Relaxed crystal structures

ScTi2Al5 (I4/mmm), relaxed in revTPSS:
{"group": "I4/mmm", "cell": {"a": 3.991, "c": 16.582}, "sites": [["Sc", "2a", 0, 0, 0], ["Ti", "4e", 0, 0, 0.2433], ["Al", "2b", 0, 0, 0.5], ["Al", "8g", 0, 0.5, 0.1293]]}
